Relaxed structures from a DFT study of the fcc Cu(001) / Al-terminated CsCl-type RuAl(001) junction

They can include metastable forms and reference structures, such as a clean host or a free molecule. Learned potentials proposed many of the starting structures, and made any amorphous part.

The stack (Al40Cu91Ru30), relaxed in r2SCAN under constraints:
161
Lattice="9.2747 0 0 0 9.2747 0 0 0 35" pbc="T T F"
Cu 7.491 0.357 6.5
Cu 3.924 1.07 6.5
Cu 0.357 1.784 6.5
Cu 6.064 2.497 6.5
Cu 2.497 3.21 6.5
Cu 8.205 3.924 6.5
Cu 4.637 4.637 6.5
Cu 1.07 5.351 6.5
Cu 6.778 6.064 6.5
Cu 3.21 6.778 6.5
Cu 8.918 7.491 6.5
Cu 5.351 8.205 6.5
Cu 1.784 8.918 6.5
Cu 0 0 8.242
Cu 5.707 0.713 8.242
Cu 2.14 1.427 8.242
Cu 7.848 2.14 8.242
Cu 4.281 2.854 8.242
Cu 0.713 3.567 8.242
Cu 6.421 4.281 8.242
Cu 2.854 4.994 8.242
Cu 8.561 5.707 8.242
Cu 4.994 6.421 8.242
Cu 1.427 7.134 8.242
Cu 7.134 7.848 8.242
Cu 3.567 8.561 8.242
Cu 7.491 0.357 9.984
Cu 3.924 1.07 9.984
Cu 0.357 1.784 9.984
Cu 6.064 2.497 9.984
Cu 2.497 3.21 9.984
Cu 8.205 3.924 9.984
Cu 4.637 4.637 9.984
Cu 1.07 5.351 9.984
Cu 6.778 6.064 9.984
Cu 3.21 6.778 9.984
Cu 8.918 7.491 9.984
Cu 5.351 8.205 9.984
Cu 1.784 8.918 9.984
Cu 5.69 0.736 11.701
Cu 2.171 1.443 11.737
Cu 7.831 2.169 11.737
Cu 4.281 2.887 11.742
Cu 0.737 3.584 11.701
Cu 6.387 4.279 11.741
Cu 2.889 4.994 11.742
Cu 8.539 5.69 11.701
Cu 4.994 6.386 11.741
Cu 1.445 7.105 11.737
Cu 7.105 7.83 11.737
Cu 3.585 8.538 11.701
Cu 0.001 0 11.764
Cu 7.396 0.405 13.408
Cu 3.981 1.086 13.447
Cu 0.409 1.88 13.41
Cu 8.188 3.978 13.446
Cu 1.089 5.295 13.447
Cu 8.869 7.393 13.408
Cu 5.294 8.186 13.447
Cu 1.881 8.867 13.409
Cu 5.991 2.557 13.535
Cu 2.56 3.283 13.536
Cu 6.717 5.99 13.533
Cu 3.285 6.714 13.536
Cu 4.638 4.636 13.66
Cu 0.002 9.273 14.875
Cu 2.241 1.39 15.043
Cu 7.884 2.235 15.04
Cu 1.394 7.036 15.043
Cu 7.036 7.881 15.041
Cu 5.614 0.739 15.272
Cu 0.745 3.663 15.271
Cu 8.53 5.611 15.267
Cu 3.66 8.529 15.274
Cu 4.168 2.874 15.523
Cu 6.399 4.162 15.519
Cu 2.882 5.109 15.523
Cu 5.112 6.395 15.522
Cu 7.635 0.537 16.608
Cu 0.544 1.646 16.607
Cu 8.734 7.622 16.607
Cu 1.64 8.731 16.615
Cu 3.121 1.19 17.308
Cu 8.071 3.106 17.308
Cu 4.643 4.63 17.341
Cu 1.207 6.158 17.311
Cu 6.171 8.068 17.312
Cu 5.631 1.986 17.396
Cu 2.005 3.637 17.392
Cu 7.285 5.621 17.395
Cu 3.653 7.276 17.396
Al 0.008 4.626 18.919
Al 4.644 9.265 18.925
Al 7.432 0.93 18.964
Al 0.948 1.838 18.962
Al 3.772 2.812 18.998
Al 6.457 3.756 18.999
Al 2.83 5.5 18.997
Al 5.515 6.443 18.998
Al 8.344 7.416 18.964
Al 1.857 8.324 18.968
Ru 8.357 2.788 20.349
Ru 2.805 0.915 20.352
Ru 5.586 1.844 20.376
Ru 1.861 3.686 20.374
Ru 4.644 4.628 20.431
Ru 7.428 5.569 20.374
Ru 0.932 6.465 20.35
Ru 3.703 7.41 20.377
Ru 6.485 8.34 20.351
Ru 0.007 9.265 20.377
Al 7.428 0.919 21.899
Al 0.936 1.844 21.899
Al 3.714 2.759 21.914
Al 6.512 3.696 21.913
Al 0.007 4.626 21.901
Al 2.777 5.557 21.914
Al 5.576 6.494 21.914
Al 8.353 7.41 21.899
Al 1.861 8.335 21.899
Al 4.645 9.264 21.902
Ru 2.788 0.913 23.411
Ru 5.573 1.841 23.413
Ru 8.358 2.769 23.41
Ru 1.86 3.698 23.413
Ru 4.645 4.626 23.415
Ru 7.43 5.554 23.413
Ru 0.932 6.483 23.411
Ru 3.717 7.411 23.413
Ru 6.502 8.339 23.411
Ru 0.008 9.264 23.413
Al 7.428 0.916 24.922
Al 0.935 1.843 24.922
Al 3.718 2.771 24.922
Al 6.5 3.698 24.922
Al 0.008 4.626 24.922
Al 2.79 5.553 24.922
Al 5.573 6.481 24.922
Al 8.355 7.408 24.922
Al 1.863 8.336 24.922
Al 4.645 9.263 24.922
Ru 2.79 0.916 26.437
Ru 5.573 1.843 26.437
Ru 8.355 2.771 26.437
Ru 1.863 3.698 26.437
Ru 4.645 4.626 26.437
Ru 7.428 5.553 26.437
Ru 0.935 6.481 26.437
Ru 3.718 7.408 26.437
Ru 6.5 8.336 26.437
Ru 0.008 9.263 26.437
Al 7.428 0.916 27.953
Al 0.935 1.843 27.953
Al 3.718 2.771 27.953
Al 6.5 3.698 27.953
Al 0.008 4.626 27.953
Al 2.79 5.553 27.953
Al 5.573 6.481 27.953
Al 8.355 7.408 27.953
Al 1.863 8.336 27.953
Al 4.645 9.263 27.953

The stack (Al40Cu90Ru30), relaxed in r2SCAN under constraints:
160
Lattice="9.2747 0 0 0 9.2747 0 0 0 35" pbc="T T F"
Cu 7.491 0.357 6.5
Cu 3.924 1.07 6.5
Cu 0.357 1.784 6.5
Cu 6.064 2.497 6.5
Cu 2.497 3.21 6.5
Cu 8.205 3.924 6.5
Cu 4.637 4.637 6.5
Cu 1.07 5.351 6.5
Cu 6.778 6.064 6.5
Cu 3.21 6.778 6.5
Cu 8.918 7.491 6.5
Cu 5.351 8.205 6.5
Cu 1.784 8.918 6.5
Cu 0 0 8.242
Cu 5.707 0.713 8.242
Cu 2.14 1.427 8.242
Cu 7.848 2.14 8.242
Cu 4.281 2.854 8.242
Cu 0.713 3.567 8.242
Cu 6.421 4.281 8.242
Cu 2.854 4.994 8.242
Cu 8.561 5.707 8.242
Cu 4.994 6.421 8.242
Cu 1.427 7.134 8.242
Cu 7.134 7.848 8.242
Cu 3.567 8.561 8.242
Cu 7.491 0.357 9.984
Cu 3.924 1.07 9.984
Cu 0.357 1.784 9.984
Cu 6.064 2.497 9.984
Cu 2.497 3.21 9.984
Cu 8.205 3.924 9.984
Cu 4.637 4.637 9.984
Cu 1.07 5.351 9.984
Cu 6.778 6.064 9.984
Cu 3.21 6.778 9.984
Cu 8.918 7.491 9.984
Cu 5.351 8.205 9.984
Cu 1.784 8.918 9.984
Cu 5.691 0.702 11.711
Cu 2.156 1.437 11.714
Cu 4.244 2.892 11.722
Cu 0.741 3.613 11.729
Cu 6.39 4.294 11.726
Cu 8.564 5.706 11.698
Cu 1.461 7.117 11.73
Cu 7.11 7.799 11.724
Cu 3.599 8.521 11.72
Cu 7.845 2.155 11.754
Cu 2.867 5.019 11.76
Cu 4.977 6.39 11.755
Cu 0.014 9.259 11.754
Cu 7.424 0.291 13.385
Cu 3.921 1.068 13.41
Cu 0.437 1.846 13.401
Cu 5.964 2.54 13.418
Cu 8.205 4.025 13.424
Cu 8.925 7.389 13.419
Cu 1.89 8.868 13.431
Cu 2.508 3.295 13.533
Cu 1.115 5.408 13.545
Cu 6.733 6.001 13.529
Cu 5.333 8.116 13.513
Cu 4.595 4.651 13.609
Cu 3.255 6.753 13.615
Cu 7.832 2.177 14.874
Cu 0.02 9.221 14.885
Cu 5.616 0.715 15.076
Cu 2.242 1.415 15.102
Cu 0.621 3.679 15.225
Cu 7.2 7.748 15.182
Cu 6.389 4.132 15.32
Cu 8.554 5.721 15.314
Cu 1.476 7.274 15.343
Cu 4.213 2.814 15.363
Cu 3.66 8.577 15.373
Cu 2.769 5.074 15.52
Cu 5.095 6.315 15.515
Cu 7.47 0.481 16.464
Cu 0.373 1.637 16.476
Cu 7.722 2.87 17.173
Cu 1.973 3.336 17.205
Cu 4.493 4.357 17.236
Cu 3.383 6.998 17.237
Cu 5.96 7.983 17.243
Cu 0.104 8.506 17.191
Cu 2.559 0.528 17.326
Cu 5.285 1.528 17.323
Cu 7.071 5.352 17.283
Cu 0.791 5.991 17.271
Al 7.177 0.563 18.828
Al 0.696 1.49 18.834
Al 9.057 4.262 18.76
Al 2.581 5.18 18.816
Al 5.285 6.15 18.828
Al 8.095 7.062 18.772
Al 4.351 8.906 18.848
Al 3.515 2.42 18.857
Al 6.178 3.397 18.888
Al 1.681 7.929 18.879
Ru 2.54 0.561 20.248
Ru 5.329 1.487 20.246
Ru 8.102 2.439 20.185
Ru 1.627 3.342 20.217
Ru 7.19 5.223 20.217
Ru 0.681 6.099 20.215
Ru 6.242 7.987 20.216
Ru 9.042 8.888 20.189
Ru 4.39 4.294 20.277
Ru 3.473 7.034 20.274
Al 7.195 0.561 21.746
Al 0.674 1.489 21.746
Al 3.47 2.414 21.774
Al 6.262 3.35 21.764
Al 9.035 4.265 21.753
Al 2.523 5.194 21.782
Al 5.346 6.132 21.78
Al 8.109 7.058 21.753
Al 1.606 7.972 21.764
Al 4.399 8.908 21.773
Ru 2.538 0.559 23.271
Ru 5.332 1.488 23.27
Ru 8.109 2.413 23.263
Ru 1.61 3.338 23.27
Ru 4.398 4.27 23.276
Ru 7.187 5.197 23.271
Ru 0.682 6.125 23.271
Ru 3.471 7.053 23.276
Ru 6.259 7.985 23.27
Ru 9.035 8.91 23.263
Al 7.181 0.559 24.781
Al 0.689 1.487 24.781
Al 3.471 2.414 24.781
Al 6.253 3.342 24.781
Al 9.036 4.269 24.781
Al 2.544 5.197 24.781
Al 5.326 6.124 24.781
Al 8.108 7.052 24.781
Al 1.616 7.979 24.781
Al 4.398 8.906 24.781
Ru 2.544 0.559 26.297
Ru 5.326 1.487 26.297
Ru 8.108 2.414 26.297
Ru 1.616 3.342 26.297
Ru 4.398 4.269 26.297
Ru 7.181 5.197 26.297
Ru 0.689 6.124 26.297
Ru 3.471 7.052 26.297
Ru 6.253 7.979 26.297
Ru 9.036 8.906 26.297
Al 7.181 0.559 27.812
Al 0.689 1.487 27.812
Al 3.471 2.414 27.812
Al 6.253 3.342 27.812
Al 9.036 4.269 27.812
Al 2.544 5.197 27.812
Al 5.326 6.124 27.812
Al 8.108 7.052 27.812
Al 1.616 7.979 27.812
Al 4.398 8.906 27.812

The stack (Al40Cu91Ru30), relaxed in r2SCAN under constraints:
161
Lattice="9.2747 0 0 0 9.2747 0 0 0 35" pbc="T T F"
Cu 7.491 0.357 6.5
Cu 3.924 1.07 6.5
Cu 0.357 1.784 6.5
Cu 6.064 2.497 6.5
Cu 2.497 3.21 6.5
Cu 8.205 3.924 6.5
Cu 4.637 4.637 6.5
Cu 1.07 5.351 6.5
Cu 6.778 6.064 6.5
Cu 3.21 6.778 6.5
Cu 8.918 7.491 6.5
Cu 5.351 8.205 6.5
Cu 1.784 8.918 6.5
Cu 0 0 8.242
Cu 5.707 0.713 8.242
Cu 2.14 1.427 8.242
Cu 7.848 2.14 8.242
Cu 4.281 2.854 8.242
Cu 0.713 3.567 8.242
Cu 6.421 4.281 8.242
Cu 2.854 4.994 8.242
Cu 8.561 5.707 8.242
Cu 4.994 6.421 8.242
Cu 1.427 7.134 8.242
Cu 7.134 7.848 8.242
Cu 3.567 8.561 8.242
Cu 7.491 0.357 9.984
Cu 3.924 1.07 9.984
Cu 0.357 1.784 9.984
Cu 6.064 2.497 9.984
Cu 2.497 3.21 9.984
Cu 8.205 3.924 9.984
Cu 4.637 4.637 9.984
Cu 1.07 5.351 9.984
Cu 6.778 6.064 9.984
Cu 3.21 6.778 9.984
Cu 8.918 7.491 9.984
Cu 5.351 8.205 9.984
Cu 1.784 8.918 9.984
Cu 0.007 0.027 11.724
Cu 5.7 0.717 11.72
Cu 2.131 1.424 11.725
Cu 7.865 2.147 11.725
Cu 4.267 2.83 11.723
Cu 0.734 3.554 11.724
Cu 6.431 4.271 11.743
Cu 2.848 4.983 11.727
Cu 8.579 5.714 11.733
Cu 4.977 6.42 11.746
Cu 1.414 7.151 11.721
Cu 7.135 7.873 11.734
Cu 3.54 8.571 11.724
Cu 4.606 4.572 13.437
Cu 6.802 6.089 13.429
Cu 5.305 8.253 13.438
Cu 7.519 0.425 13.477
Cu 3.868 1.056 13.499
Cu 0.396 1.783 13.54
Cu 6.06 2.448 13.458
Cu 2.482 3.155 13.506
Cu 8.286 3.902 13.454
Cu 1.102 5.341 13.471
Cu 3.13 6.802 13.455
Cu 8.94 7.562 13.455
Cu 1.751 8.971 13.525
Cu 6.481 4.233 15.035
Cu 4.923 6.41 15.006
Cu 8.633 5.77 15.115
Cu 7.119 7.951 15.097
Cu 5.647 0.714 15.229
Cu 4.262 2.764 15.25
Cu 2.847 4.919 15.207
Cu 7.925 2.189 15.28
Cu 0.791 3.557 15.336
Cu 1.371 7.214 15.259
Cu 3.477 8.557 15.274
Cu 9.247 0.079 15.387
Cu 2.133 1.399 15.508
Cu 6.735 6.062 16.554
Cu 4.787 4.655 16.737
Cu 5.321 8 16.816
Cu 6.15 2.628 16.891
Cu 8.249 4.19 16.948
Cu 1.085 5.477 16.939
Cu 3.239 6.634 16.883
Cu 7.275 0.461 17.026
Cu 8.565 7.573 17.043
Cu 4.026 0.771 17.23
Cu 0.324 2.015 17.289
Cu 2.856 3.18 17.273
Cu 1.557 8.733 17.282
Al 8.789 0.275 18.949
Al 2.214 1.298 18.926
Al 6.879 5.904 18.934
Al 4.968 2.257 18.997
Al 7.756 3.028 18.978
Al 1.213 4.019 18.95
Al 4.021 5.007 18.973
Al 0.45 6.828 19.007
Al 3.223 7.84 18.979
Al 5.948 8.734 19.007
Ru 4.086 0.389 20.38
Ru 6.869 1.254 20.391
Ru 0.358 2.172 20.366
Ru 3.114 3.151 20.362
Ru 5.929 4.07 20.371
Ru 8.7 4.962 20.365
Ru 2.231 5.915 20.39
Ru 5.024 6.841 20.37
Ru 7.812 7.747 20.36
Ru 1.339 8.697 20.377
Al 8.727 0.334 21.905
Al 2.224 1.284 21.91
Al 5.005 2.219 21.905
Al 7.789 3.126 21.905
Al 1.285 4.053 21.903
Al 4.083 4.982 21.908
Al 6.868 5.915 21.908
Al 0.371 6.838 21.904
Al 3.168 7.772 21.907
Al 5.936 8.688 21.908
Ru 4.082 0.352 23.411
Ru 6.863 1.275 23.41
Ru 0.369 2.202 23.411
Ru 3.151 3.133 23.411
Ru 5.938 4.059 23.414
Ru 8.718 4.986 23.411
Ru 2.226 5.913 23.41
Ru 5.009 6.84 23.415
Ru 7.792 7.767 23.412
Ru 1.301 8.694 23.411
Al 8.718 0.349 24.919
Al 2.226 1.277 24.919
Al 5.008 2.204 24.919
Al 7.791 3.132 24.919
Al 1.298 4.059 24.919
Al 4.081 4.987 24.919
Al 6.863 5.914 24.919
Al 0.371 6.842 24.919
Al 3.153 7.769 24.919
Al 5.936 8.697 24.919
Ru 4.081 0.349 26.434
Ru 6.863 1.277 26.434
Ru 0.371 2.204 26.434
Ru 3.153 3.132 26.434
Ru 5.936 4.059 26.434
Ru 8.718 4.987 26.434
Ru 2.226 5.914 26.434
Ru 5.008 6.842 26.434
Ru 7.791 7.769 26.434
Ru 1.298 8.697 26.434
Al 8.718 0.349 27.95
Al 2.226 1.277 27.95
Al 5.008 2.204 27.95
Al 7.791 3.132 27.95
Al 1.298 4.059 27.95
Al 4.081 4.987 27.95
Al 6.863 5.914 27.95
Al 0.371 6.842 27.95
Al 3.153 7.769 27.95
Al 5.936 8.697 27.95

The stack (Al40Cu91Ru30), relaxed in r2SCAN under constraints:
161
Lattice="9.2747 0 0 0 9.2747 0 0 0 35" pbc="T T F"
Cu 7.491 0.357 6.5
Cu 3.924 1.07 6.5
Cu 0.357 1.784 6.5
Cu 6.064 2.497 6.5
Cu 2.497 3.21 6.5
Cu 8.205 3.924 6.5
Cu 4.637 4.637 6.5
Cu 1.07 5.351 6.5
Cu 6.778 6.064 6.5
Cu 3.21 6.778 6.5
Cu 8.918 7.491 6.5
Cu 5.351 8.205 6.5
Cu 1.784 8.918 6.5
Cu 0 0 8.242
Cu 5.707 0.713 8.242
Cu 2.14 1.427 8.242
Cu 7.848 2.14 8.242
Cu 4.281 2.854 8.242
Cu 0.713 3.567 8.242
Cu 6.421 4.281 8.242
Cu 2.854 4.994 8.242
Cu 8.561 5.707 8.242
Cu 4.994 6.421 8.242
Cu 1.427 7.134 8.242
Cu 7.134 7.848 8.242
Cu 3.567 8.561 8.242
Cu 7.491 0.357 9.984
Cu 3.924 1.07 9.984
Cu 0.357 1.784 9.984
Cu 6.064 2.497 9.984
Cu 2.497 3.21 9.984
Cu 8.205 3.924 9.984
Cu 4.637 4.637 9.984
Cu 1.07 5.351 9.984
Cu 6.778 6.064 9.984
Cu 3.21 6.778 9.984
Cu 8.918 7.491 9.984
Cu 5.351 8.205 9.984
Cu 1.784 8.918 9.984
Cu 5.712 0.678 11.708
Cu 2.151 1.42 11.722
Cu 7.84 2.149 11.717
Cu 4.272 2.89 11.714
Cu 0.746 3.615 11.74
Cu 6.397 4.332 11.728
Cu 8.556 5.729 11.711
Cu 1.433 7.108 11.711
Cu 7.107 7.804 11.749
Cu 3.592 8.509 11.729
Cu 9.245 9.229 11.741
Cu 2.88 5.035 11.754
Cu 4.992 6.419 11.766
Cu 0.357 1.79 13.346
Cu 3.957 1.026 13.375
Cu 6.039 2.537 13.369
Cu 8.189 4.033 13.406
Cu 1.801 8.804 13.402
Cu 7.406 0.291 13.456
Cu 2.577 3.278 13.474
Cu 1.107 5.444 13.519
Cu 8.882 7.395 13.511
Cu 4.631 4.735 13.584
Cu 6.765 6.059 13.617
Cu 3.221 6.777 13.625
Cu 5.355 8.103 13.58
Cu 2.18 1.299 14.939
Cu 7.805 2.256 14.944
Cu 0.744 3.579 15.003
Cu 9.233 9.269 14.977
Cu 5.576 0.696 15.132
Cu 4.433 2.858 15.127
Cu 6.41 4.259 15.354
Cu 8.622 5.558 15.415
Cu 1.362 7.305 15.422
Cu 3.588 8.582 15.358
Cu 2.671 5.168 15.538
Cu 7.293 7.688 15.505
Cu 4.992 6.417 15.576
Cu 0.359 1.773 16.476
Cu 7.333 0.677 16.602
Cu 2.673 2.876 16.585
Cu 4.402 4.531 17.215
Cu 5.597 8.296 17.224
Cu 2.346 0.511 17.309
Cu 4.996 1.775 17.345
Cu 7.649 3.048 17.309
Cu 6.863 5.625 17.316
Cu 3.126 7.209 17.318
Cu 9.177 8.763 17.323
Cu 0.837 4.027 17.367
Cu 0.368 6.399 17.49
Al 6.824 0.848 18.939
Al 0.357 1.773 18.883
Al 3.161 2.706 18.931
Al 2.269 5.448 18.892
Al 4.993 6.413 18.866
Al 7.73 7.379 18.887
Al 5.923 3.656 18.965
Al 8.587 4.635 19.028
Al 1.398 8.194 19.027
Al 4.067 9.171 18.966
Ru 2.215 0.85 20.326
Ru 4.993 1.777 20.343
Ru 7.774 2.703 20.327
Ru 1.271 3.638 20.292
Ru 4.08 4.564 20.344
Ru 5.912 8.26 20.342
Ru 8.717 9.188 20.293
Ru 6.814 5.535 20.378
Ru 0.358 6.413 20.363
Ru 3.175 7.294 20.378
Al 6.857 0.842 21.859
Al 0.357 1.776 21.85
Al 3.13 2.709 21.86
Al 5.927 3.629 21.877
Al 8.699 4.556 21.874
Al 2.203 5.467 21.877
Al 4.994 6.413 21.915
Al 7.787 7.358 21.878
Al 1.29 8.27 21.874
Al 4.063 9.197 21.876
Ru 2.21 0.852 23.375
Ru 4.994 1.775 23.376
Ru 7.778 2.698 23.375
Ru 1.28 3.624 23.375
Ru 4.063 4.55 23.383
Ru 6.853 5.484 23.387
Ru 0.357 6.413 23.383
Ru 3.136 7.341 23.387
Ru 5.926 8.275 23.383
Ru 8.708 9.201 23.374
Al 6.849 0.847 24.89
Al 0.357 1.775 24.89
Al 3.139 2.702 24.89
Al 5.922 3.63 24.89
Al 8.704 4.557 24.89
Al 2.212 5.484 24.89
Al 4.994 6.412 24.89
Al 7.776 7.339 24.89
Al 1.284 8.267 24.89
Al 4.067 9.194 24.89
Ru 2.212 0.847 26.405
Ru 4.994 1.775 26.405
Ru 7.776 2.702 26.405
Ru 1.284 3.63 26.405
Ru 4.067 4.557 26.405
Ru 6.849 5.484 26.405
Ru 0.357 6.412 26.405
Ru 3.139 7.339 26.405
Ru 5.922 8.267 26.405
Ru 8.704 9.194 26.405
Al 6.849 0.847 27.921
Al 0.357 1.775 27.921
Al 3.139 2.702 27.921
Al 5.922 3.63 27.921
Al 8.704 4.557 27.921
Al 2.212 5.484 27.921
Al 4.994 6.412 27.921
Al 7.776 7.339 27.921
Al 1.284 8.267 27.921
Al 4.067 9.194 27.921

The stack (Al40Cu88Ru30), relaxed in r2SCAN under constraints:
158
Lattice="9.2747 0 0 0 9.2747 0 0 0 35" pbc="T T F"
Cu 7.491 0.357 6.5
Cu 3.924 1.07 6.5
Cu 0.357 1.784 6.5
Cu 6.064 2.497 6.5
Cu 2.497 3.21 6.5
Cu 8.205 3.924 6.5
Cu 4.637 4.637 6.5
Cu 1.07 5.351 6.5
Cu 6.778 6.064 6.5
Cu 3.21 6.778 6.5
Cu 8.918 7.491 6.5
Cu 5.351 8.205 6.5
Cu 1.784 8.918 6.5
Cu 0 0 8.242
Cu 5.707 0.713 8.242
Cu 2.14 1.427 8.242
Cu 7.848 2.14 8.242
Cu 4.281 2.854 8.242
Cu 0.713 3.567 8.242
Cu 6.421 4.281 8.242
Cu 2.854 4.994 8.242
Cu 8.561 5.707 8.242
Cu 4.994 6.421 8.242
Cu 1.427 7.134 8.242
Cu 7.134 7.848 8.242
Cu 3.567 8.561 8.242
Cu 7.491 0.357 9.984
Cu 3.924 1.07 9.984
Cu 0.357 1.784 9.984
Cu 6.064 2.497 9.984
Cu 2.497 3.21 9.984
Cu 8.205 3.924 9.984
Cu 4.637 4.637 9.984
Cu 1.07 5.351 9.984
Cu 6.778 6.064 9.984
Cu 3.21 6.778 9.984
Cu 8.918 7.491 9.984
Cu 5.351 8.205 9.984
Cu 1.784 8.918 9.984
Cu 9.22 0.021 11.71
Cu 2.151 1.475 11.724
Cu 0.703 3.523 11.726
Cu 2.909 4.972 11.712
Cu 8.54 5.65 11.711
Cu 5.04 6.408 11.727
Cu 1.429 7.133 11.706
Cu 7.088 7.856 11.725
Cu 3.589 8.614 11.712
Cu 5.697 0.756 11.766
Cu 7.803 2.133 11.766
Cu 4.323 2.862 11.768
Cu 6.427 4.237 11.768
Cu 1.116 5.28 13.345
Cu 3.284 6.818 13.347
Cu 8.848 7.443 13.338
Cu 1.742 8.993 13.339
Cu 7.41 0.346 13.542
Cu 3.911 1.149 13.549
Cu 0.286 1.763 13.489
Cu 2.563 3.234 13.496
Cu 8.213 3.847 13.549
Cu 6.801 5.991 13.495
Cu 5.329 8.268 13.492
Cu 4.713 4.644 13.556
Cu 6.061 2.495 13.707
Cu 1.428 7.142 14.842
Cu 3.335 8.618 15.147
Cu 9.22 9.047 15.132
Cu 1.974 1.418 15.203
Cu 0.862 3.575 15.198
Cu 2.906 5.232 15.162
Cu 8.801 5.656 15.153
Cu 4.993 6.573 15.205
Cu 7.151 7.69 15.194
Cu 5.474 0.635 15.453
Cu 7.906 1.897 15.453
Cu 4.203 3.075 15.459
Cu 6.657 4.339 15.461
Cu 3.423 1.38 17.082
Cu 6.054 2.479 17.061
Cu 8.691 3.562 17.086
Cu 2.331 4.178 17.15
Cu 4.962 5.111 17.081
Cu 7.748 6.195 17.148
Cu 1.407 7.09 17.13
Cu 7.138 9.114 17.089
Cu 0.492 0.766 17.151
Cu 4.34 8.029 17.152
Al 5.191 0.618 18.608
Al 7.904 1.613 18.608
Al 1.414 2.471 18.621
Al 4.196 3.333 18.605
Al 6.911 4.328 18.606
Al 0.471 5.253 18.582
Al 3.267 6.169 18.579
Al 6.047 7.109 18.624
Al 8.832 8.045 18.579
Al 2.349 8.96 18.574
Ru 0.487 0.622 19.99
Ru 3.278 1.52 20.009
Ru 6.049 2.473 20.041
Ru 8.821 3.421 20.012
Ru 2.338 4.319 19.993
Ru 5.1 5.242 20.012
Ru 7.897 6.184 19.995
Ru 1.412 7.108 19.964
Ru 4.199 8.034 19.993
Ru 6.999 8.975 20.011
Al 5.126 0.605 21.545
Al 7.916 1.547 21.545
Al 1.412 2.47 21.532
Al 4.182 3.394 21.545
Al 6.973 4.337 21.546
Al 0.488 5.263 21.531
Al 3.257 6.184 21.531
Al 6.048 7.109 21.533
Al 8.841 8.032 21.531
Al 2.335 8.954 21.53
Ru 0.487 0.614 23.044
Ru 3.264 1.539 23.046
Ru 8.834 3.402 23.046
Ru 2.336 4.326 23.044
Ru 5.117 5.255 23.046
Ru 7.905 6.184 23.044
Ru 1.412 7.108 23.041
Ru 4.192 8.032 23.044
Ru 6.98 8.96 23.046
Ru 6.049 2.47 23.05
Al 5.121 0.615 24.559
Al 7.904 1.543 24.559
Al 1.411 2.47 24.559
Al 4.194 3.397 24.559
Al 6.976 4.325 24.559
Al 0.484 5.252 24.559
Al 3.266 6.18 24.559
Al 6.049 7.107 24.559
Al 8.831 8.035 24.559
Al 2.339 8.962 24.559
Ru 0.484 0.615 26.074
Ru 3.266 1.543 26.074
Ru 6.049 2.47 26.074
Ru 8.831 3.397 26.074
Ru 2.339 4.325 26.074
Ru 5.121 5.252 26.074
Ru 7.904 6.18 26.074
Ru 1.411 7.107 26.074
Ru 4.194 8.035 26.074
Ru 6.976 8.962 26.074
Al 5.121 0.615 27.589
Al 7.904 1.543 27.589
Al 1.411 2.47 27.589
Al 4.194 3.397 27.589
Al 6.976 4.325 27.589
Al 0.484 5.252 27.589
Al 3.266 6.18 27.589
Al 6.049 7.107 27.589
Al 8.831 8.035 27.589
Al 2.339 8.962 27.589
